Relaxed crystal structures

Ra5Ta4O15 (P-3m1), relaxed in r2SCAN:
{"group": "P-3m1", "cell": {"a": 5.891, "c": 12.045}, "sites": [["Ra", "1a", 0, 0, 0], ["Ra", "2d", "1/3", "2/3", 0.2075], ["Ra", "2d", "1/3", "2/3", 0.5711], ["Ta", "2c", 0, 0, 0.3115], ["Ta", "2d", "1/3", "2/3", 0.8967], ["O", "3e", 0.5, 0, 0], ["O", "6i", 0.16, 0.84, 0.3831], ["O", "6i", 0.1715, 0.8285, 0.8105]]}
